Relaxed crystal structures

BaSr(O2)2 (C2/m), relaxed in r2SCAN:
{"group": "C2/m", "cell": {"a": 10.648, "b": 10.57, "c": 4.298, "beta": 128.98}, "sites": [["Ba", "4g", 0, 0.2456, 0], ["Sr", "4i", 0.2605, 0, -0.0063], ["O", "4i", 0.0192, 0, 0.2002], ["O", "4i", 0.5646, 0, 0.2216], ["O", "8j", 0.3027, 0.2304, 0.2123]]}

BaSr(O2)2 (P-1), relaxed in r2SCAN:
{"group": "P-1", "cell": {"a": 4.241, "b": 6.819, "c": 6.896, "alpha": 104.41, "beta": 97.96, "gamma": 97.25}, "sites": [["Ba", "2i", 0.0063, 0.2554, 0.264], ["Sr", "2i", 0.4796, 0.7596, 0.2205], ["O", "2i", 0.0928, 0.4367, 0.9323], ["O", "2i", 0.1593, 0.9746, 0.4764], ["O", "2i", 0.3847, 0.0574, 0.0509], ["O", "2i", 0.4196, 0.4985, 0.5888]]}

NaBa8Sr6Gd(O2)16 (P1), relaxed in r2SCAN:
{"group": "P1", "cell": {"a": 8.425, "b": 8.402, "c": 10.786, "alpha": 89.49, "beta": 90.57, "gamma": 101.9}, "sites": [["Gd", "1a", 0.2308, 0.4819, 0.7293], ["Na", "1a", 0.2599, -0.0243, 0.7651], ["Sr", "1a", 0.7485, 0.4999, 0.7302], ["Sr", "1a", 0.2572, 1.0085, 0.2295], ["Sr", "1a", 0.7341, 0.9816, 0.2287], ["Sr", "1a", 0.7415, 0.4895, 0.2676], ["Sr", "1a", 0.2626, 0.5177, 0.271], ["Sr", "1a", 0.7818, 0.0124, 0.7702], ["Ba", "1a", 0.0033, 0.2569, 0.0072], ["Ba", "1a", 0.4949, 0.2576, -0.0091], ["Ba", "1a", 0.0035, 0.7619, 0.5008], ["Ba", "1a", 0.5033, 0.7617, 0.5063], ["Ba", "1a", 1.0028, 0.7415, 0.9995], ["Ba", "1a", 0.4966, 0.7417, 0.9908], ["Ba", "1a", 0.9959, 0.236, 0.4916], ["Ba", "1a", 0.4926, 0.236, 0.5057], ["O", "1a", 0.0289, 0.6697, 0.2529], ["O", "1a", 0.549, 0.6871, 0.2476], ["O", "1a", 0.0692, 0.2073, 0.7436], ["O", "1a", 0.5315, 0.2027, 0.7504], ["O", "1a", 0.9655, 0.3299, 0.7508], ["O", "1a", 0.4635, 0.3538, 0.7499], ["O", "1a", 0.971, 0.8262, 0.2499], ["O", "1a", 0.4464, 0.8101, 0.253], ["O", "1a", 0.083, 0.7051, 0.7526], ["O", "1a", 0.5925, 0.7378, 0.7509], ["O", "1a", 0.0846, 0.2373, 0.2522], ["O", "1a", 0.5614, 0.2023, 0.2482], ["O", "1a", 0.9138, 0.2622, 0.248], ["O", "1a", 0.4317, 0.298, 0.2531], ["O", "1a", 0.9333, 0.774, 0.7508], ["O", "1a", 0.4148, 0.7347, 0.7447], ["O", "1a", 0.1924, 0.0551, 1.0011], ["O", "1a", 0.6926, 0.0541, 0.9899], ["O", "1a", 0.1869, 0.5508, 0.5112], ["O", "1a", 0.6914, 0.554, 0.4947], ["O", "1a", 0.8077, 0.9444, 0.0015], ["O", "1a", 0.3077, 0.9452, 0.0033], ["O", "1a", 0.8041, 0.4411, 0.5012], ["O", "1a", 0.3054, 0.4454, 0.5194], ["O", "1a", 0.2127, 0.5389, 0.0453], ["O", "1a", 0.705, 0.5417, 0.0429], ["O", "1a", 0.209, 0.0391, 0.5512], ["O", "1a", 0.7112, 0.0441, 0.5504], ["O", "1a", 0.7927, 0.4545, 0.9563], ["O", "1a", 0.2799, 0.4615, 0.9412], ["O", "1a", 0.787, 0.9568, 0.456], ["O", "1a", 0.2889, 0.9576, 0.4546]]}

KBa7Sr7Gd(O2)16 (P1), relaxed in r2SCAN:
{"group": "P1", "cell": {"a": 8.421, "b": 8.347, "c": 10.834, "alpha": 89.54, "beta": 90.48, "gamma": 101.77}, "sites": [["Gd", "1a", 0.2336, 0.4834, 0.727], ["K", "1a", 0.0018, 0.7645, 0.4975], ["Sr", "1a", 0.2437, -0.0177, 0.7639], ["Sr", "1a", 0.7599, 0.5148, 0.725], ["Sr", "1a", 0.2397, 0.9894, 0.2359], ["Sr", "1a", 0.7358, 0.9894, 0.2294], ["Sr", "1a", 0.7643, 0.5139, 0.2752], ["Sr", "1a", 0.2606, 0.5139, 0.2744], ["Sr", "1a", 0.774, 0.0177, 0.7711], ["Ba", "1a", 0.0024, 0.26, 0.0084], ["Ba", "1a", 0.4987, 0.2625, 0.0002], ["Ba", "1a", 0.5051, 0.7617, 0.504], ["Ba", "1a", 0.9991, 0.7375, 1.0036], ["Ba", "1a", 0.4998, 0.739, 0.996], ["Ba", "1a", 0.9949, 0.2342, 0.4907], ["Ba", "1a", 0.4995, 0.24, 0.4993], ["O", "1a", 0.0512, 0.6849, 0.2469], ["O", "1a", 0.5464, 0.6825, 0.2483], ["O", "1a", 0.0716, 0.203, 0.7436], ["O", "1a", 0.5213, 0.187, 0.7521], ["O", "1a", 0.9681, 0.3256, 0.7529], ["O", "1a", 0.4692, 0.3484, 0.7507], ["O", "1a", 0.9529, 0.8137, 0.2466], ["O", "1a", 0.4511, 0.8132, 0.25], ["O", "1a", 0.077, 0.6919, 0.7626], ["O", "1a", 0.5891, 0.741, 0.7532], ["O", "1a", 0.0824, 0.2306, 0.2501], ["O", "1a", 0.5769, 0.2271, 0.2499], ["O", "1a", 0.9185, 0.2733, 0.2478], ["O", "1a", 0.4161, 0.2766, 0.2504], ["O", "1a", 0.9513, 0.7936, 0.754], ["O", "1a", 0.4123, 0.742, 0.7466], ["O", "1a", 0.1916, 0.053, 0.9923], ["O", "1a", 0.6913, 0.0556, 0.9926], ["O", "1a", 0.1848, 0.5511, 0.5174], ["O", "1a", 0.6909, 0.5533, 0.4983], ["O", "1a", 0.8087, 0.9472, 0.0011], ["O", "1a", 0.3078, 0.9435, 0.0022], ["O", "1a", 0.8045, 0.4403, 0.5031], ["O", "1a", 0.3057, 0.4459, 0.5202], ["O", "1a", 0.2163, 0.5373, 0.0468], ["O", "1a", 0.7119, 0.5408, 0.0478], ["O", "1a", 0.2116, 0.0464, 0.5431], ["O", "1a", 0.7118, 0.0434, 0.5536], ["O", "1a", 0.7902, 0.4592, 0.9509], ["O", "1a", 0.2805, 0.4615, 0.94], ["O", "1a", 0.7805, 0.9628, 0.4514], ["O", "1a", 0.2978, 0.9562, 0.4574]]}

Ba8Sr7Eu(O2)16 (P1), relaxed in r2SCAN:
{"group": "P1", "cell": {"a": 8.48, "b": 8.397, "c": 10.835, "alpha": 89.35, "beta": 90.49, "gamma": 102.37}, "sites": [["Eu", "1a", 0.2391, 0.492, 0.7303], ["Sr", "1a", 0.2602, 0.0106, 0.7694], ["Sr", "1a", 0.7379, 0.4896, 0.7303], ["Sr", "1a", 0.2396, 0.9899, 0.2304], ["Sr", "1a", 0.7398, 0.9901, 0.2305], ["Sr", "1a", 0.7607, 0.51, 0.2695], ["Sr", "1a", 0.2606, 0.51, 0.2699], ["Sr", "1a", 0.7603, 0.0098, 0.7699], ["Ba", "1a", 0.0032, 0.2599, 0.0043], ["Ba", "1a", 0.5026, 0.2602, 0.0038], ["Ba", "1a", 0.003, 0.7598, 0.5046], ["Ba", "1a", 0.5032, 0.7599, 0.5045], ["Ba", "1a", 0.9975, 0.7396, 0.9952], ["Ba", "1a", 0.497, 0.7402, 0.9958], ["Ba", "1a", 0.997, 0.2406, 0.496], ["Ba", "1a", 0.4967, 0.2402, 0.4957], ["O", "1a", 0.0468, 0.6844, 0.2477], ["O", "1a", 0.5465, 0.6844, 0.248], ["O", "1a", 0.0447, 0.1831, 0.7482], ["O", "1a", 0.5468, 0.1854, 0.7482], ["O", "1a", 0.9583, 0.3195, 0.752], ["O", "1a", 0.4503, 0.3163, 0.7514], ["O", "1a", 0.9536, 0.8152, 0.2521], ["O", "1a", 0.4537, 0.8155, 0.2521], ["O", "1a", 0.0835, 0.7247, 0.7505], ["O", "1a", 0.5811, 0.7266, 0.7513], ["O", "1a", 0.0798, 0.2257, 0.2511], ["O", "1a", 0.5793, 0.2258, 0.2507], ["O", "1a", 0.9203, 0.2745, 0.2492], ["O", "1a", 0.4198, 0.2746, 0.249], ["O", "1a", 0.9217, 0.7727, 0.7491], ["O", "1a", 0.4184, 0.7701, 0.7491], ["O", "1a", 0.1923, 0.0542, 0.9968], ["O", "1a", 0.6924, 0.0543, 0.9967], ["O", "1a", 0.1923, 0.5547, 0.4968], ["O", "1a", 0.6921, 0.5542, 0.4965], ["O", "1a", 0.8078, 0.9457, 0.0033], ["O", "1a", 0.308, 0.9461, 0.003], ["O", "1a", 0.8073, 0.4457, 0.5034], ["O", "1a", 0.3075, 0.4464, 0.5056], ["O", "1a", 0.2111, 0.5428, 0.0459], ["O", "1a", 0.7099, 0.5436, 0.0451], ["O", "1a", 0.2098, 0.0437, 0.545], ["O", "1a", 0.7098, 0.044, 0.5457], ["O", "1a", 0.79, 0.456, 0.9546], ["O", "1a", 0.2889, 0.4575, 0.9515], ["O", "1a", 0.7901, 0.9567, 0.4551], ["O", "1a", 0.2902, 0.9563, 0.4547]]}

KBa7Sr7Cm(O2)16 (P1), relaxed in r2SCAN:
{"group": "P1", "cell": {"a": 8.425, "b": 8.359, "c": 10.85, "alpha": 89.53, "beta": 90.5, "gamma": 101.76}, "sites": [["Cm", "1a", 0.2353, 0.4838, 0.7266], ["K", "1a", 0.0021, 0.7649, 0.4974], ["Sr", "1a", 0.2422, 0.983, 0.7642], ["Sr", "1a", 0.7601, 0.5156, 0.7249], ["Sr", "1a", 0.2394, 0.9888, 0.2356], ["Sr", "1a", 0.7368, 0.9899, 0.2292], ["Sr", "1a", 0.7651, 0.5145, 0.2752], ["Sr", "1a", 0.2607, 0.5133, 0.274], ["Sr", "1a", 0.7707, 0.0177, 0.7712], ["Ba", "1a", 0.0022, 0.26, 0.0086], ["Ba", "1a", 0.4996, 0.262, 0.0008], ["Ba", "1a", 0.5057, 0.7624, 0.503], ["Ba", "1a", 0.9987, 0.738, 0.0031], ["Ba", "1a", 0.5, 0.7397, 0.997], ["Ba", "1a", 0.9949, 0.2338, 0.4906], ["Ba", "1a", 0.5001, 0.2396, 0.4985], ["O", "1a", 0.0514, 0.6853, 0.2458], ["O", "1a", 0.5467, 0.6829, 0.2483], ["O", "1a", 0.0654, 0.1981, 0.7447], ["O", "1a", 0.521, 0.1841, 0.7521], ["O", "1a", 0.9653, 0.3237, 0.7534], ["O", "1a", 0.4696, 0.3456, 0.7497], ["O", "1a", 0.9527, 0.8136, 0.246], ["O", "1a", 0.4521, 0.8141, 0.2499], ["O", "1a", 0.0738, 0.6918, 0.7603], ["O", "1a", 0.5879, 0.7399, 0.7533], ["O", "1a", 0.0823, 0.2299, 0.2501], ["O", "1a", 0.5783, 0.228, 0.2497], ["O", "1a", 0.919, 0.2737, 0.2479], ["O", "1a", 0.4166, 0.2755, 0.2497], ["O", "1a", 0.9492, 0.7951, 0.7543], ["O", "1a", 0.4126, 0.7471, 0.7473], ["O", "1a", 0.1919, 0.0535, 0.9928], ["O", "1a", 0.6914, 0.0558, 0.9937], ["O", "1a", 0.1864, 0.5518, 0.5118], ["O", "1a", 0.6911, 0.5533, 0.4983], ["O", "1a", 0.8087, 0.9474, 0.001], ["O", "1a", 0.3073, 0.9432, 0.002], ["O", "1a", 0.8049, 0.4407, 0.5033], ["O", "1a", 0.3068, 0.446, 0.5153], ["O", "1a", 0.2159, 0.5381, 0.0471], ["O", "1a", 0.7121, 0.541, 0.0478], ["O", "1a", 0.2121, 0.0468, 0.5434], ["O", "1a", 0.7121, 0.043, 0.553], ["O", "1a", 0.7901, 0.4597, 0.9507], ["O", "1a", 0.2826, 0.4612, 0.9422], ["O", "1a", 0.7808, 0.9631, 0.4507], ["O", "1a", 0.2977, 0.9569, 0.4572]]}

KBa6Sr8Gd(O2)16 (P1), relaxed in r2SCAN:
{"group": "P1", "cell": {"a": 8.435, "b": 8.334, "c": 10.774, "alpha": 89, "beta": 90.58, "gamma": 101.83}, "sites": [["Gd", "1a", 0.518, 0.2724, 0.0132], ["K", "1a", 0.9798, 0.7261, 0.9903], ["Sr", "1a", 0.2389, 0.4906, 0.7385], ["Sr", "1a", 0.2607, 0.008, 0.774], ["Sr", "1a", 0.7392, 0.4891, 0.7331], ["Sr", "1a", 0.2298, 0.9811, 0.221], ["Sr", "1a", 0.74, 0.9892, 0.2284], ["Sr", "1a", 0.7706, 0.5199, 0.2659], ["Sr", "1a", 0.2587, 0.5128, 0.2669], ["Sr", "1a", 0.7637, 0.0087, 0.7704], ["Ba", "1a", 0.0077, 0.2581, 0.0043], ["Ba", "1a", 0.0054, 0.7599, 0.5064], ["Ba", "1a", 0.502, 0.7601, 0.5044], ["Ba", "1a", 0.4956, 0.7456, 0.9942], ["Ba", "1a", 0.9998, 0.2391, 0.4971], ["Ba", "1a", 0.4997, 0.2388, 0.4831], ["O", "1a", 0.0514, 0.6887, 0.2455], ["O", "1a", 0.5459, 0.6853, 0.248], ["O", "1a", 0.0519, 0.1873, 0.7491], ["O", "1a", 0.5508, 0.1937, 0.7313], ["O", "1a", 0.9541, 0.3159, 0.7541], ["O", "1a", 0.4602, 0.3041, 0.7957], ["O", "1a", 0.9465, 0.8105, 0.2552], ["O", "1a", 0.4509, 0.8165, 0.2489], ["O", "1a", 0.0761, 0.7216, 0.7491], ["O", "1a", 0.5769, 0.7245, 0.7513], ["O", "1a", 0.0838, 0.2257, 0.2514], ["O", "1a", 0.5855, 0.2356, 0.2297], ["O", "1a", 0.9233, 0.2753, 0.2482], ["O", "1a", 0.4207, 0.2748, 0.2197], ["O", "1a", 0.917, 0.7741, 0.744], ["O", "1a", 0.416, 0.7727, 0.7501], ["O", "1a", 0.1767, 0.0231, 0.9959], ["O", "1a", 0.6803, 0.0643, 0.9917], ["O", "1a", 0.1954, 0.551, 0.4989], ["O", "1a", 0.6903, 0.5517, 0.4959], ["O", "1a", 0.7996, 0.9564, 0.0044], ["O", "1a", 0.35, 1.0105, 0.0022], ["O", "1a", 0.8082, 0.4437, 0.5002], ["O", "1a", 0.3126, 0.4424, 0.5076], ["O", "1a", 0.2218, 0.5345, 0.0382], ["O", "1a", 0.6844, 0.5309, 0.0438], ["O", "1a", 0.2169, 0.0443, 0.5454], ["O", "1a", 0.7091, 0.0451, 0.545], ["O", "1a", 0.7684, 0.4321, 0.9637], ["O", "1a", 0.313, 0.4345, 0.9638], ["O", "1a", 0.7887, 0.9572, 0.4536], ["O", "1a", 0.2895, 0.9595, 0.4477]]}

Ba7Sr9(O2)16 (P1), relaxed in r2SCAN:
{"group": "P1", "cell": {"a": 8.452, "b": 8.387, "c": 10.794, "alpha": 89.24, "beta": 90.55, "gamma": 102.68}, "sites": [["Sr", "1a", 0.2391, 0.492, 0.7303], ["Sr", "1a", 0.2611, 0.0153, 0.7678], ["Sr", "1a", 0.7313, 0.4858, 0.7287], ["Sr", "1a", 0.2361, 0.9913, 0.2245], ["Sr", "1a", 0.7354, 0.9926, 0.2261], ["Sr", "1a", 0.7561, 0.5112, 0.2643], ["Sr", "1a", 0.2552, 0.5101, 0.2635], ["Sr", "1a", 0.7532, 0.0096, 0.7658], ["Ba", "1a", -0.0002, 0.2594, 0], ["Sr", "1a", 0.5022, 0.2629, 0.0054], ["Ba", "1a", -0.0008, 0.76, 0.5021], ["Ba", "1a", 0.4984, 0.7603, 0.5], ["Ba", "1a", 0.9899, 0.7394, 0.991], ["Ba", "1a", 0.4932, 0.7414, 0.9923], ["Ba", "1a", 0.9935, 0.2416, 0.4932], ["Ba", "1a", 0.4931, 0.2414, 0.4866], ["O", "1a", 0.0431, 0.6854, 0.242], ["O", "1a", 0.5426, 0.6859, 0.2449], ["O", "1a", 0.0415, 0.1843, 0.7445], ["O", "1a", 0.546, 0.1887, 0.7363], ["O", "1a", 0.952, 0.3181, 0.7487], ["O", "1a", 0.4491, 0.3104, 0.7694], ["O", "1a", 0.948, 0.8145, 0.2469], ["O", "1a", 0.4481, 0.8155, 0.2483], ["O", "1a", 0.077, 0.7289, 0.7496], ["O", "1a", 0.5732, 0.7222, 0.7466], ["O", "1a", 0.0756, 0.2248, 0.2476], ["O", "1a", 0.5757, 0.2258, 0.2399], ["O", "1a", 0.9178, 0.2774, 0.2458], ["O", "1a", 0.4171, 0.2774, 0.2347], ["O", "1a", 0.9139, 0.7711, 0.7468], ["O", "1a", 0.4172, 0.7781, 0.7462], ["O", "1a", 0.1898, 0.0564, 0.9939], ["O", "1a", 0.6854, 0.0578, 0.9911], ["O", "1a", 0.1896, 0.5543, 0.4936], ["O", "1a", 0.6872, 0.5539, 0.493], ["O", "1a", 0.8013, 0.9491, -0.0004], ["O", "1a", 0.3182, 0.9624, -0.0002], ["O", "1a", 0.803, 0.4459, 0.4989], ["O", "1a", 0.3048, 0.4458, 0.5016], ["O", "1a", 0.2064, 0.5447, 0.0369], ["O", "1a", 0.697, 0.5389, 0.0401], ["O", "1a", 0.2075, 0.0454, 0.5417], ["O", "1a", 0.7044, 0.0453, 0.5399], ["O", "1a", 0.7801, 0.4478, 0.954], ["O", "1a", 0.2944, 0.4507, 0.9562], ["O", "1a", 0.7865, 0.9569, 0.4513], ["O", "1a", 0.2859, 0.958, 0.4498]]}
